Relaxed structures: Pnma SrHfO3(010) on P-4m2 AlGaAs2(001) [zincblende (100)]

1 cell of SrHfO3(010) on 2 of AlGaAs2(001), with [100] along [110]; the film is strained by −1.9% and −2.2% in the plane and +1.5% along its normal. The learned potential PET-MAD placed the film on the substrate, for up to three pairs of terminations. DFT then relaxed up to 6 Å on each side of the interface, with the rest of the substrate held and the rest of the film rigid, and the same atoms of each slab alone.

The interface (8 Al, 16 As, 8 Ga, 10 Hf, 30 O and 10 Sr atoms), relaxed in r2SCAN+rVV10:
82
Lattice="3.9959 3.9959 0 -3.9959 3.9959 0 0 0 56" pbc="T T F"
Ga 0 0 7.279
As -0.003 2.283 7.327
As 0 5.709 7.331
Al -1.999 5.991 8.822
Al 1.997 5.99 8.824
As -2.003 3.994 10.26
As 2.004 3.992 10.26
Ga 0 0 11.673
Ga 0 3.996 11.673
As 0 1.998 13.094
As 0 5.994 13.094
Al -1.998 1.998 14.509
Al 1.998 1.998 14.509
As -1.998 3.996 15.924
As 1.998 3.996 15.924
Ga 0 0 17.345
Ga 0 3.996 17.345
As 0 1.998 18.766
As 0 5.994 18.766
Al -1.998 1.998 20.181
Al 1.998 1.998 20.181
As -1.998 3.996 21.596
As 1.998 3.996 21.596
Ga 0 0.002 23.025
Ga 0 3.997 22.999
As -0.002 2.021 24.427
As 0.004 5.975 24.426
Al 2 2 25.839
Al -1.998 2 25.851
As -2.275 4.006 27.287
As 2.278 3.992 27.287
Ga 0.002 3.99 27.873
O 0.004 3.982 29.744
Hf -2.046 4.009 30.25
O -2.001 2.011 30.324
Hf 2.052 4.019 30.25
O -1.967 6.007 30.49
O 0.003 0.03 30.649
Sr 0.029 2.055 32.191
O -1.658 3.9 32.247
O 1.611 4.086 32.243
Sr 0.013 6.031 32.234
O -0.015 0.361 33.992
O -1.609 5.999 34.138
Hf -2.018 4.009 34.31
Hf 1.973 3.976 34.312
O 1.624 5.996 34.5
O -0.016 3.633 34.612
Sr -0.138 1.913 36.369
O 2.288 3.814 36.369
O -2.222 4.286 36.369
Sr -0.099 5.874 36.369
O -0.015 3.657 38.157
O 1.64 5.992 38.173
Hf -2.014 3.996 38.435
Hf 1.983 3.994 38.435
O -0.015 0.336 38.716
O -1.669 5.993 38.7
Sr 0.102 2.08 40.502
O -1.807 3.704 40.503
O 1.678 4.175 40.503
Sr 0.068 6.111 40.503
O -0.015 0.341 42.292
O -1.668 5.994 42.307
Hf -2.013 3.996 42.57
Hf 1.982 3.995 42.57
O 1.641 5.993 42.834
O -0.015 3.659 42.853
Sr -0.129 1.901 44.622
O 2.272 3.827 44.63
O -2.193 4.277 44.63
Sr -0.109 5.881 44.62
O -0.018 3.549 46.498
O 1.536 5.989 46.501
Hf -2.019 4.007 46.739
Hf 1.995 3.989 46.739
O -0.019 0.46 46.927
O -1.552 5.99 46.922
Sr 0.031 2.179 48.666
Sr 0.164 6.046 48.663
O -1.901 3.709 48.771
O 1.696 4.105 48.77

The strained slab of Pnma SrHfO3(010) alone (10 Hf, 30 O and 10 Sr atoms), relaxed in r2SCAN+rVV10:
50
Lattice="3.9959 3.9959 0 -3.9959 3.9959 0 0 0 32" pbc="T T F"
O -0.009 3.729 6.58
O 1.709 6.008 6.596
Hf -1.952 3.975 6.906
Hf 1.953 4.062 6.907
O -0.016 0.176 7.105
O -1.844 6 7.107
Sr 0.114 2.05 8.767
Sr 0.03 6.133 8.773
O -1.782 3.717 8.866
O 1.688 4.226 8.866
O -0.01 0.37 10.64
O -1.65 6.007 10.654
Hf -2.014 4.006 10.941
Hf 1.986 4.004 10.941
O -0.01 3.664 11.218
O 1.64 6.007 11.205
Sr -0.132 1.925 12.99
O 2.294 3.825 12.99
O -2.215 4.298 12.99
Sr -0.092 5.885 12.99
O -0.009 3.668 14.778
O 1.647 6.003 14.794
Hf -2.007 4.007 15.056
Hf 1.989 4.005 15.056
O -0.009 0.347 15.337
O -1.663 6.004 15.321
Sr 0.109 2.091 17.123
O -1.8 3.715 17.125
O 1.685 4.186 17.124
Sr 0.074 6.122 17.124
O -0.009 0.352 18.913
O -1.662 6.005 18.928
Hf -2.007 4.007 19.191
Hf 1.989 4.006 19.191
O -0.009 3.67 19.474
O 1.648 6.004 19.455
Sr -0.123 1.913 21.244
Sr -0.103 5.892 21.241
O 2.279 3.838 21.251
O -2.186 4.288 21.251
O -0.012 3.56 23.119
O 1.543 6 23.122
Hf -2.013 4.018 23.36
Hf 2.001 4 23.36
O -0.012 0.471 23.548
O -1.545 6.001 23.543
Sr 0.037 2.191 25.287
Sr 0.17 6.057 25.284
O -1.895 3.72 25.392
O 1.703 4.116 25.391

The interface (8 Al, 16 As, 8 Ga, 10 Hf, 30 O and 10 Sr atoms), relaxed in r2SCAN+rVV10:
82
Lattice="3.9959 3.9959 0 -3.9959 3.9959 0 0 0 56" pbc="T T F"
Ga 0 0 7.24
As -0.003 2.283 7.288
As 0 5.709 7.291
Al -1.999 5.991 8.783
Al 1.997 5.99 8.785
As -2.003 3.994 10.221
As 2.004 3.992 10.22
Ga 0 0 11.634
Ga 0 3.996 11.634
As 0 1.998 13.055
As 0 5.994 13.055
Al -1.998 1.998 14.47
Al 1.998 1.998 14.47
As -1.998 3.996 15.885
As 1.998 3.996 15.885
Ga 0 0 17.306
Ga 0 3.996 17.306
As 0 1.998 18.727
As 0 5.994 18.727
Al -1.998 1.998 20.142
Al 1.998 1.998 20.142
As -1.998 3.996 21.557
As 1.998 3.996 21.557
Ga 0.001 0.018 22.976
Ga -0.002 3.999 22.969
As -0.006 2.016 24.398
As 0.004 6.001 24.369
Al -1.981 5.993 25.784
Al 1.979 5.998 25.805
As -2.256 4.019 27.25
As 2.221 3.994 27.282
Ga -0.024 3.899 28.002
O -0.11 3.738 29.891
Sr -1.854 5.78 30.025
Sr 2.096 5.745 30.051
O 0.155 7.151 30.107
O 0.437 1.607 31.777
O 2.025 4.035 31.848
Hf 0.037 7.587 32.029
Hf 0.052 3.597 32.1
O -1.944 3.193 32.276
O -0.384 5.57 32.349
O 0.318 3.379 34.127
Sr 1.927 5.501 34.142
O 3.862 3.885 34.154
Sr -2.054 5.455 34.157
O -1.958 3.24 35.945
O -0.297 5.58 35.929
Hf 0.042 3.582 36.207
Hf 0.04 7.578 36.208
O 0.378 1.584 36.488
O 2.039 3.926 36.472
O -0.25 3.789 38.276
Sr -1.874 5.698 38.275
Sr 2.157 5.664 38.275
O 0.221 7.274 38.275
O 0.383 1.584 40.065
O 2.04 3.928 40.079
Hf 0.042 3.582 40.342
Hf 0.041 7.578 40.342
O -1.957 3.241 40.606
O -0.295 5.58 40.625
O 0.333 3.374 42.41
O 3.856 3.887 42.41
Sr -2.04 5.457 42.409
Sr 1.92 5.497 42.409
O -1.958 3.24 44.214
O -0.297 5.58 44.198
Hf 0.041 3.575 44.466
Hf 0.035 7.578 44.467
O 2.04 3.951 44.742
O 0.407 1.585 44.758
O -0.241 3.792 46.537
O 0.241 7.282 46.536
Sr 2.164 5.623 46.637
Sr -1.914 5.701 46.642
O 0.232 1.574 48.315
O 2.033 3.768 48.31
Hf 0.009 3.635 48.502
Hf 0.092 7.542 48.502
O -1.956 3.268 48.779
O -0.269 5.578 48.802

The strained slab of Pnma SrHfO3(010) alone (10 Hf, 30 O and 10 Sr atoms), relaxed in r2SCAN+rVV10:
50
Lattice="3.9959 3.9959 0 -3.9959 3.9959 0 0 0 32" pbc="T T F"
O -0.228 3.726 6.6
O 0.146 7.342 6.6
Sr -1.785 5.654 6.719
Sr 2.077 5.785 6.72
O 0.502 1.614 8.454
O 2.033 4.079 8.461
Hf 0.05 3.606 8.636
Hf 0.029 7.624 8.636
O -1.964 3.173 8.863
O -0.403 5.609 8.866
O 0.306 3.429 10.735
O 3.857 3.891 10.735
Sr -2.053 5.497 10.75
Sr 1.918 5.52 10.753
O -1.964 3.27 12.54
O -0.303 5.61 12.525
Hf 0.036 3.612 12.803
Hf 0.035 7.608 12.803
O 0.373 1.614 13.083
O 2.033 3.956 13.068
O -0.256 3.818 14.871
Sr -1.88 5.728 14.87
Sr 2.152 5.694 14.871
O 0.215 7.304 14.871
O 0.377 1.614 16.66
O 2.034 3.957 16.675
Hf 0.036 3.612 16.937
Hf 0.036 7.608 16.937
O -1.963 3.271 17.202
O -0.3 5.61 17.22
O 0.327 3.404 19.005
O 3.85 3.917 19.006
Sr -2.046 5.487 19.005
Sr 1.914 5.527 19.005
O -1.964 3.27 20.809
O -0.303 5.61 20.794
Hf 0.035 3.605 21.061
Hf 0.029 7.608 21.062
O 2.034 3.981 21.338
O 0.402 1.615 21.353
O -0.247 3.822 23.132
O 0.235 7.312 23.132
Sr -1.92 5.731 23.238
Sr 2.158 5.653 23.233
O 0.227 1.604 24.91
O 2.027 3.797 24.905
Hf 0.003 3.664 25.098
Hf 0.087 7.572 25.098
O -1.961 3.298 25.375
O -0.275 5.608 25.398
